Relaxed surfaces of TaTeAs (Immm)

Miller indices refer to the conventional cell with roughly a = 3.7 Å, b = 13.0 Å, c = 5.3 Å. A slab's termination, or an adsorbate's site, needn't be the most stable one. Unless it was free, the lattice is the bulk crystal's, which may come from another functional.

A (011) slab (6 As, 6 Ta and 6 Te atoms), relaxed in r2SCAN:
18
Lattice="3.6579 0 0 1.829 6.9949 0 0 0 27.7223" pbc="T T F"
Te 1.829 3.356 7.401
As 3.658 6.639 7.63
Ta 3.658 1.457 8.562
Ta 1.829 5.656 9.448
As 1.829 0.506 10.197
Te 3.658 3.612 10.38
Te 1.828 5.537 12.439
As 1.829 1.54 12.601
Ta 3.658 3.432 13.288
Ta 3.658 0.718 14.434
As 1.829 2.61 15.121
Te 3.659 5.608 15.284
Te 3.658 0.538 17.343
As 1.829 3.644 17.525
Ta 3.658 5.489 18.275
Ta 3.658 2.693 19.161
As 1.829 4.506 20.092
Te 1.829 0.794 20.321

A (001) slab (10 As, 10 Ta and 10 Te atoms), relaxed in r2SCAN:
30
Lattice="3.6579 0 0 0 12.9106 0 0 0 28.3578" pbc="T T F"
As 1.829 0 7.568
Te 1.829 3.625 8.679
Te 1.829 9.286 8.679
Ta 0 1.429 9.052
Ta 0 11.482 9.052
As 0 6.455 10.031
As 1.829 0 10.309
Ta 1.829 4.975 11.459
Ta 1.829 7.936 11.459
Te 0 2.753 11.55
Te 0 10.158 11.55
As 1.829 0 12.833
As 0 6.455 12.795
Ta 0 1.489 14.179
Te 1.829 3.769 14.179
Te 1.829 9.142 14.179
Ta 0 11.422 14.179
As 1.829 0 15.525
As 0 6.455 15.563
Te 0 2.753 16.808
Te 0 10.158 16.808
Ta 1.829 4.975 16.899
Ta 1.829 7.936 16.899
As 1.829 0 18.049
As 0 6.455 18.326
Ta 0 1.429 19.306
Ta 0 11.482 19.306
Te 1.829 3.625 19.679
Te 1.829 9.286 19.679
As 1.829 0 20.79
